Relaxed structures: amorphous Ge28Sb14Te34Se24

A learned potential made each cell by melting and quenching, and DFT then relaxed it at 0 K.

A cell of the glass, with its volume free (28 Ge, 14 Sb, 24 Se and 34 Te atoms), relaxed in r2SCAN+rVV10:
100
Lattice="14.6979 0 0 0 14.6979 0 0 0 14.6979" pbc="T T T"
Te 6.257 9.807 0.079
Ge 11.818 11.227 0.212
Ge 10.334 6.396 0.358
Se 1.022 10.9 0.527
Te 13.613 3.214 0.807
Te 9.434 3.782 0.796
Ge 3.16 0.232 0.96
Se 2.96 4.35 0.993
Sb 3.471 8.489 1.106
Te 4.502 12.718 1.112
Te 11.293 13.47 1.433
Sb 4.99 5.939 1.654
Se 12.125 9.42 1.744
Te 8.358 7.464 1.808
Te 0.928 7.177 2.15
Ge 14.499 9.495 2.063
Te 0.869 14.571 2.136
Ge 6.939 3.163 2.213
Te 8.219 0.729 2.313
Ge 11.578 3.811 2.295
Te 4.3 1.668 2.921
Se 11.986 6.01 3.135
Ge 2.319 11.773 3.278
Sb 5.955 14.094 3.321
Ge 13.11 12.318 3.501
Ge 9.705 6.397 3.791
Te 4.093 9.56 3.753
Se 7.747 11.078 4.148
Se 10.902 2.483 4.206
Se 0.149 10.54 4.227
Ge 9.567 12.818 4.322
Se 14.545 3.593 4.392
Ge 1.777 0.677 4.594
Se 7.069 3.468 4.741
Te 3.219 5.411 4.671
Se 6.724 7.253 4.882
Ge 2.071 7.982 4.858
Ge 9.264 4.238 5.011
Se 11.508 11.361 5.13
Te 13.657 14.639 5.101
Se 10.262 8.208 5.219
Ge 8.074 9.132 5.47
Se 2.542 12.985 5.576
Ge 12.933 2.532 5.936
Ge 1.169 4.565 6.135
Sb 5.062 12.345 6.207
Te 6.162 0.263 6.309
Te 9.698 14.251 6.712
Sb 5.153 6.285 6.855
Se 0.159 6.486 7.065
Sb 12.188 13.119 7.154
Te 3.704 8.642 7.3
Te 10.068 4.496 7.493
Te 1.29 2.473 7.657
Se 7.814 9.974 7.674
Sb 12.233 8.761 7.818
Te 0.073 10.165 7.895
Ge 3.939 0.465 8.034
Sb 7.752 3.697 8.837
Ge 1.69 7.436 8.913
Te 8.973 8.158 9.036
Te 4.888 12.719 9.035
Se 11.262 10.772 9.307
Se 12.391 0.429 9.475
Te 6.801 6.485 9.51
Te 3.471 5.378 9.56
Ge 2.41 11.781 9.639
Se 1.486 14.119 9.592
Te 8.255 0.072 9.693
Te 12.214 6.747 9.85
Se 4.828 1.925 9.927
Ge 13.534 11.293 9.874
Ge 2.404 2.963 10.096
Ge 14.019 13.673 10.438
Ge 10.583 13.794 10.815
Se 7.103 10.744 11.031
Se 8.835 3.755 11.191
Sb 3.731 8.747 11.233
Ge 0.019 6.536 11.338
Ge 8.242 1.527 11.814
Te 14.644 3.826 11.78
Te 14.52 9.926 11.821
Ge 4.973 0.239 11.878
Ge 11.541 8.281 12.03
Sb 6.538 8.442 12.258
Te 3.203 11.338 12.333
Te 9.354 6.813 12.64
Se 10.271 0.714 12.895
Sb 5.947 12.077 12.944
Te 13.738 13.998 13.003
Sb 3.459 4.529 13.132
Te 2.315 7.214 13.14
Te 9.925 11.048 13.185
Te 2.748 1.088 13.256
Sb 12.328 4.461 13.33
Se 6.48 1.488 13.391
Se 13.25 6.947 13.464
Te 6.079 5.54 13.765
Ge 13.933 11.533 13.759
Sb 8.983 13.549 14.377

A cell of the glass, with its volume free (28 Ge, 14 Sb, 24 Se and 34 Te atoms), relaxed in r2SCAN+rVV10:
100
Lattice="14.5973 0 0 0 14.5973 0 0 0 14.5973" pbc="T T T"
Te 6.862 6.645 0.151
Sb 10.885 12.787 0.33
Te 5.098 0.53 0.795
Ge 10.567 6.951 0.774
Se 12.874 6.657 0.896
Sb 10.034 2.983 0.982
Ge 3.221 2.944 1.472
Se 1.486 5.056 1.531
Se 2.35 11.629 1.662
Te 11.775 0.274 2.065
Te 7.425 3.07 2.107
Se 6.085 11.564 2.064
Ge 4.254 13.086 2.222
Sb 14.14 3.453 2.287
Se 4.084 7.755 2.339
Te 1.184 1.178 2.438
Ge 12.534 9.757 2.414
Te 9.985 11.261 2.616
Ge 2.612 9.583 2.907
Sb 7.086 5.754 3.068
Te 9.872 6.28 3.18
Te 0.421 8.419 3.451
Te 13.731 11.972 3.644
Ge 2.466 6.079 3.696
Te 4.288 3.818 4.036
Se 7.402 8.929 4.005
Ge 11.331 13.107 3.958
Se 8.339 14.272 4.242
Ge 6.177 10.934 4.336
Te 10.735 2.683 4.526
Te 4.342 14.17 4.654
Te 0.098 4.311 5.128
Sb 2.178 2.314 5.216
Se 11.672 8.95 5.172
Te 3.762 10.1 5.279
Ge 7.452 12.587 5.741
Sb 2.282 12.591 5.774
Sb 13.748 10.344 6.047
Se 13.971 0.518 6.083
Sb 8.57 1.464 6.123
Te 7.612 5.392 6.112
Ge 13.009 7.04 6.245
Sb 8.762 8.721 6.245
Se 9.378 11.354 6.234
Ge 11.997 13.794 6.285
Sb 12.59 2.735 6.651
Se 11.034 5.657 6.848
Se 3.231 6.238 6.941
Ge 2.851 3.892 7.466
Se 10.576 0.558 7.681
Se 12.555 11.985 7.737
Te 6.524 13.938 7.723
Te 6.309 9.1 7.814
Sb 5.631 6.027 7.997
Te 5.314 3.024 8.234
Se 2.777 12.874 8.254
Se 13.576 8.293 8.357
Ge 1.425 10.749 8.478
Ge 10.777 5.898 9.194
Te 9.947 9.899 9.385
Ge 11.736 8.049 9.838
Te 3.235 9.176 9.806
Sb 9.003 13.417 9.774
Ge 2.056 3.877 9.888
Ge 7.831 8.468 9.898
Te 8.31 5.923 10.088
Se 0.458 2.083 10.173
Te 12.133 3.984 10.18
Te 8.405 1.573 10.261
Te 1.017 6.113 10.477
Ge 14.235 13.636 10.456
Ge 4.258 2.904 10.709
Se 0.156 11.08 10.67
Sb 5.58 11.243 10.661
Te 4.329 0.293 10.95
Te 11.554 13.671 11.383
Se 6.519 9.026 11.771
Ge 2.085 10.166 11.936
Ge 10.673 1.705 11.992
Se 12.512 8.143 12.074
Te 7.69 12.606 12.211
Te 6.175 3.776 12.296
Ge 6.809 0.864 12.477
Ge 0.387 1.881 12.57
Ge 11.215 10.211 12.718
Sb 12.809 5.268 12.915
Te 3.957 11.737 12.926
Se 3.808 6.388 13.01
Te 0.178 13.951 13.115
Ge 1.318 6.118 13.203
Ge 3.096 0.136 13.405
Se 2.432 2.684 13.425
Te 9.901 5.112 13.511
Se 13.149 2.737 13.86
Te 1.177 8.775 13.921
Se 9.166 1.072 14.039
Ge 4.966 4.727 14.527
Ge 4.585 8.312 14.461
Te 13.147 11.068 14.504
Te 9.455 9.166 14.575

A cell of the glass, with its volume free (28 Ge, 14 Sb, 24 Se and 34 Te atoms), relaxed in r2SCAN+rVV10:
100
Lattice="14.7836 0 0 0 14.7836 0 0 0 14.7836" pbc="T T T"
Ge 2.912 9.064 0.076
Sb 8.971 10.612 0.345
Te 13.519 4.479 0.772
Se 2.89 3.149 0.95
Te 9.274 3.415 1.069
Ge 8.223 0.88 1.199
Te 4.362 6.902 1.371
Sb 7.791 6.807 1.508
Sb 1.859 5.43 1.604
Te 3.693 11.237 1.617
Se 10.392 6.831 1.88
Se 0.646 8.698 1.944
Te 1.018 14.454 2.044
Te 7.212 9.48 2.222
Se 12.741 11.462 2.538
Te 12.216 0.643 2.578
Se 5.14 14.164 2.588
Ge 12.951 8.878 2.657
Ge 1.632 10.56 2.977
Se 6.465 3.085 3.119
Te 9.215 13.085 3.15
Ge 14.766 12.376 3.327
Sb 14.23 2.45 3.353
Sb 10.013 2.115 3.686
Ge 3.022 14.159 3.771
Ge 5.497 1.184 4.081
Sb 4.918 7.613 4.095
Se 7.356 6.425 4.291
Te 11.958 4.17 4.357
Te 9.934 9.289 4.596
Te 3.344 5.393 4.664
Se 3.279 1.49 4.905
Te 13.855 7.846 5.092
Sb 10.942 11.859 5.103
Ge 7.628 13.094 5.239
Ge 6.492 4.228 5.339
Te 5.817 11.21 5.377
Te 2.236 9.952 5.516
Ge 3.473 12.339 5.517
Se 14.761 13.155 5.569
Se 6.849 0.445 5.933
Se 14.693 2.044 6.035
Se 10.956 0.646 6.055
Se 8.865 3.857 6.334
Ge 11.655 8.409 6.331
Ge 12.448 2.54 6.39
Ge 14.483 10.818 6.484
Se 9.131 12.57 6.967
Ge 3.489 5.934 7.201
Ge 9.628 1.999 7.611
Se 4.812 7.903 7.583
Se 3.167 13.411 7.633
Se 10.71 6.689 7.669
Se 1.345 6.603 7.864
Se 11.903 10.193 7.965
Sb 7.137 6.781 8.142
Te 4.52 3.827 8.235
Se 11.62 3.143 8.534
Te 7.892 9.457 8.52
Sb 5.532 12.95 8.652
Te 0.835 11.237 8.975
Te 12.988 14.215 8.988
Ge 14.472 1.814 9.371
Ge 8.358 0.834 9.513
Sb 10.438 8.589 9.503
Te 5.798 0.816 9.634
Te 13.652 7.508 10.237
Se 9.037 13.403 10.251
Ge 4.441 5.338 10.427
Te 1.892 0.441 10.523
Sb 1.767 6.493 10.459
Se 6.736 6.147 10.673
Sb 2.97 9.228 10.725
Ge 14.031 10.037 10.73
Ge 0.03 13.264 10.877
Ge 11.394 13.735 11.059
Te 4.507 12.223 11.166
Te 8.921 2.475 11.471
Se 13.85 2.818 11.562
Ge 6.548 10.527 11.747
Te 11.777 11.102 11.671
Se 4.45 3.382 11.97
Te 1.118 10.318 12.601
Ge 7.821 14.445 12.634
Ge 11.699 0.97 12.732
Te 10.736 5.113 12.695
Ge 0.728 1.471 12.798
Te 4.847 8.589 12.811
Sb 13.761 5.929 12.995
Sb 6.806 3.602 13.165
Ge 2.221 3.593 13.436
Te 8.581 8.311 13.413
Te 1.802 6.488 13.717
Te 13.826 14.349 13.74
Te 6.826 12.084 13.993
Te 12.977 8.452 14.111
Ge 10.744 7.173 14.339
Te 9.969 14.278 14.341
Te 6.024 1.248 14.413
Ge 11.532 3.092 14.397

A cell of the glass, with its volume free (28 Ge, 14 Sb, 24 Se and 34 Te atoms), relaxed in r2SCAN+rVV10:
100
Lattice="14.6704 0 0 0 14.6704 0 0 0 14.6704" pbc="T T T"
Te 7.848 7.931 0.263
Se 3.752 10.852 0.278
Sb 3.377 13.502 0.485
Te 14.296 10.964 0.795
Te 10.409 11.658 0.821
Sb 7.537 11.238 0.884
Te 4.238 2.065 1.077
Se 14.614 2.774 1.118
Ge 2.645 4.262 1.163
Te 6.297 13.809 1.327
Te 7.909 4.033 1.414
Ge 12.325 1.488 1.457
Se 4.611 6.008 1.639
Ge 13.97 6.665 1.623
Sb 10.802 8.611 1.601
Te 11.537 5.495 1.988
Te 9.438 0.662 2.557
Se 13.292 14.097 2.566
Ge 7.202 7.492 2.86
Te 13.32 8.97 2.959
Ge 6.354 5.094 3.329
Ge 0.294 3.068 3.421
Sb 11.06 13.105 3.357
Ge 7.539 10.736 3.53
Te 1.987 12.064 3.575
Te 5.393 9.299 3.672
Te 0.715 5.644 3.891
Te 9.227 8.739 4.148
Ge 5.776 13.817 4.109
Te 2.293 1.72 4.338
Ge 11.579 4.743 4.49
Se 9.251 4.294 4.765
Te 6.379 1.936 4.867
Te 12.791 2.451 4.851
Se 7.784 12.621 4.953
Sb 9.219 1.703 5.18
Ge 4.062 12.032 5.155
Te 14.572 12.578 5.383
Se 2.218 8.575 5.57
Te 3.54 4.677 5.981
Te 12.102 6.397 6.451
Sb 0.074 5.225 6.698
Te 11.538 14.073 6.72
Ge 3.15 10.403 6.84
Sb 1.075 0.555 6.938
Te 3.715 14.087 6.99
Se 6.125 7.702 7.196
Sb 4.873 2.413 7.37
Ge 1.093 7.615 7.406
Te 9.873 10.094 7.368
Ge 0.911 11.319 7.505
Ge 4.482 6.211 7.827
Se 8.29 4.384 7.895
Ge 8.989 0.002 8.2
Se 6.16 11.76 8.24
Te 14.105 9.376 8.413
Sb 10.739 3.733 8.472
Ge 9.343 7.666 8.563
Sb 11.801 12.211 8.795
Se 2.294 2.092 8.903
Sb 4.688 9.522 8.914
Se 13.262 1.552 9.007
Ge 8.178 10.914 9.132
Se 6.515 0.679 9.212
Se 2.726 7.291 9.169
Te 0.952 13.315 9.301
Te 4.866 4.469 9.863
Se 10.097 1.54 9.964
Ge 0.333 2.766 10.076
Ge 7.417 4.225 10.081
Se 14.366 5.02 10.076
Ge 13.225 14.109 10.22
Te 11.67 7.454 10.253
Te 9.432 12.906 10.345
Te 7.9 8.835 10.596
Ge 5.094 12.984 10.592
Ge 7.822 1.919 10.748
Ge 10.728 5.093 10.842
Te 2.984 11.128 10.88
Se 8.476 5.655 11.635
Te 12.171 10.876 11.931
Se 0.816 8.432 12.148
Ge 10.441 8.756 12.327
Se 6.537 11.655 12.254
Te 0.603 2.151 12.612
Se 11.562 3.835 12.61
Ge 13.902 4.746 12.645
Se 4.654 8.029 12.655
Se 3.755 14.36 12.664
Ge 13.696 14.66 12.659
Ge 4.6 10.42 12.775
Sb 4.98 1.964 13.044
Te 7.691 1.122 13.202
Te 2.67 5 13.23
Ge 13.738 9.432 13.42
Te 0.677 12.749 13.422
Se 11.749 0.459 13.857
Se 12.352 7.575 14.018
Sb 2.459 7.696 14.048
Sb 6.315 5.545 14.36

A cell of the glass, with its volume free (28 Ge, 14 Sb, 24 Se and 34 Te atoms), relaxed in r2SCAN+rVV10:
100
Lattice="14.5503 0 0 0 14.5503 0 0 0 14.5503" pbc="T T T"
Ge 2.681 3.889 0.233
Ge 10.544 5.624 0.187
Te 5.17 8.024 0.245
Te 8.814 8.652 0.338
Te 12.9 14.055 0.258
Sb 10.663 1.683 0.497
Se 1.608 5.975 0.785
Se 1.358 2.024 0.964
Se 8.901 3.956 1.202
Te 12.943 9.27 1.375
Te 9.996 12.63 1.405
Te 4.869 4.247 1.776
Ge 3.64 6.615 1.844
Ge 10.493 10.083 1.778
Te 2.113 12.658 1.813
Te 5.938 11.525 2.348
Te 5.287 0.64 2.449
Sb 7.047 8.884 2.571
Sb 14.498 14.146 2.805
Te 11.302 6.298 3.06
Te 7.938 0.954 3.208
Te 11.707 1.973 3.417
Sb 13.295 4.373 3.626
Se 7.195 5.991 3.689
Sb 0.842 10.206 3.685
Sb 8.333 12.459 3.725
Ge 3.759 2.593 3.765
Sb 9.354 4.329 3.793
Se 3.51 8.015 3.773
Te 9.567 9.675 4.161
Te 13.251 12.032 4.229
Ge 3.805 12.917 4.189
Se 1.981 4.636 4.802
Te 2.129 0.516 5.21
Te 14.217 7.982 5.216
Ge 2.047 6.913 5.372
Te 5.582 3.13 5.677
Se 6.215 9.213 5.824
Te 2.562 10.97 5.794
Te 10.354 13.788 5.988
Sb 6.856 6.692 6.208
Te 5.698 13.256 6.335
Sb 8.03 0.973 6.397
Ge 11.689 1.917 6.375
Te 12.935 4.655 6.447
Ge 0.718 3.223 6.512
Te 9.631 6.931 6.543
Ge 0.53 13.022 6.71
Sb 4.226 1.133 7.132
Se 9.557 3.014 7.103
Se 3.263 7.379 7.399
Ge 0.774 9.326 7.936
Se 9.077 10.741 7.9
Te 13.145 11.114 7.939
Ge 6.515 10.194 8.015
Te 13.593 0.67 8.158
Ge 4.275 11.976 8.439
Ge 10.042 12.974 8.588
Se 2.286 13.761 8.646
Te 1.818 3.675 8.917
Ge 2.016 6.221 9.122
Ge 9.286 6.584 9.079
Se 14.434 7.268 9.188
Se 8.092 14.442 9.157
Te 5.862 4.194 9.652
Te 7.123 8.06 9.871
Sb 12.908 13.116 9.931
Ge 6.057 13.238 9.908
Sb 9.284 4.059 10.107
Te 11.162 8.127 10.142
Ge 9.151 9.772 10.129
Se 11.943 4.234 10.249
Te 2.189 10.364 10.151
Ge 1.032 12.684 10.414
Se 4.867 0.605 10.857
Ge 7.073 2.066 10.939
Te 3.348 7.098 11.235
Se 14.359 1.811 11.639
Ge 0.679 8.483 11.784
Se 9.2 11.442 11.809
Ge 4.824 5.004 11.92
Ge 12.163 2.71 12.036
Te 13.145 10.459 12.048
Ge 6.856 12.141 11.973
Se 5.38 10.314 12.209
Se 10.416 1.202 12.262
Te 8.765 5.737 12.44
Se 3.078 3.36 12.508
Te 1.999 13.325 12.834
Te 13.796 6.246 12.914
Sb 11.929 8.165 13.411
Se 6.885 2.606 13.457
Sb 5.027 0.723 13.6
Ge 0.381 0.733 13.667
Se 7.059 13.622 13.814
Ge 6.527 5.125 13.865
Se 1.808 9.399 14.055
Se 12.342 3.637 14.318
Ge 0.219 11.291 14.295
Ge 4.061 10.544 14.415

A cell of the glass, with its volume free (28 Ge, 14 Sb, 24 Se and 34 Te atoms), relaxed in r2SCAN+rVV10:
100
Lattice="14.7278 0 0 0 14.7278 0 0 0 14.7278" pbc="T T T"
Sb 8.508 14.379 0.078
Ge 14.308 3.062 0.233
Sb 1.736 6.525 0.346
Te 4.229 8.18 0.317
Se 13.528 5.263 0.859
Sb 2.851 1.777 1.069
Sb 8.5 11.708 1.227
Se 8.141 7.306 1.385
Te 6.494 0.752 1.988
Se 10.441 0.04 2.075
Sb 5.774 6.087 2.093
Se 0.497 2.171 2.244
Ge 0.078 9.404 2.229
Te 2.175 10.951 2.222
Se 3.249 4.599 2.349
Te 5.913 11.353 2.389
Sb 13.793 14.183 2.58
Se 1.157 7.366 2.736
Te 11.702 12.256 3.136
Ge 8.904 1.556 3.316
Te 10.179 4.955 3.407
Ge 1.107 12.794 3.666
Te 3.031 14.63 3.871
Te 6.58 3.868 4.017
Ge 12.198 6.712 4.113
Sb 5.806 13.626 4.061
Te 13.228 9.994 4.228
Sb 12.057 2.722 4.484
Ge 4.046 4.39 4.554
Te 14.092 4.718 4.746
Te 7.467 7.759 4.868
Te 13.874 0.439 5.237
Se 8.72 14.706 5.294
Te 9.39 11.04 5.558
Se 3.776 6.486 5.697
Sb 8.549 5.272 5.78
Ge 0.526 11.677 5.91
Ge 11.139 13.217 5.874
Te 2.7 2.814 6.122
Se 1.46 9.543 6.332
Te 5.321 10.854 6.317
Te 11.169 6.864 6.668
Se 11.005 2.873 6.899
Ge 6.63 8.669 7.122
Ge 10.739 9.397 7.232
Se 6.546 3.14 7.337
Se 13.279 12.143 7.329
Ge 2.988 5.063 7.43
Te 2.268 13.186 7.416
Ge 13.59 4.733 7.483
Sb 8.185 0.978 7.729
Te 5.631 14.59 7.876
Ge 3.108 10.447 7.99
Ge 8.339 11.775 7.97
Ge 12.202 1.006 8.175
Te 14.678 2.344 8.203
Se 0.986 5.908 8.489
Sb 13.268 9.71 8.458
Ge 5.974 12.095 8.685
Te 4.88 7.849 8.823
Te 8.59 9.254 8.903
Te 10.084 13.282 9.056
Ge 11.268 4.356 9.437
Ge 4.561 5.205 9.37
Te 8.854 5.568 9.405
Ge 6.754 4.013 9.532
Se 3.237 2.689 9.746
Ge 1.514 12.784 9.885
Ge 0.988 3.866 10.272
Se 0.483 10.71 10.348
Te 11.001 1.864 10.559
Te 11.76 9.587 10.892
Se 3.64 12.887 10.971
Te 0.387 0.044 11.143
Se 6.764 2.394 11.291
Te 12.915 5.6 11.527
Se 5.071 9.859 11.477
Te 3.47 6.041 11.637
Sb 12.88 12.076 11.579
Ge 13.309 2.722 11.752
Ge 8.467 11.642 11.825
Sb 4.226 2.5 12.111
Ge 2.855 0.073 12.224
Se 7.444 7.054 12.204
Te 6.583 13.608 12.508
Ge 5.196 7.775 12.622
Te 10.506 12.574 13.331
Se 0.583 8.13 13.357
Sb 5.178 11.387 13.65
Se 1.605 3.152 13.695
Ge 11.906 5.947 13.901
Se 7.6 10.28 13.949
Se 12.52 1.938 13.976
Se 9.966 4.547 13.954
Te 14.222 11.848 14.061
Ge 8.05 5.929 14.223
Te 2.633 13.901 14.648
Te 6.141 4.262 14.717
Te 11.352 8.405 14.661
Ge 13.806 9.373 14.689
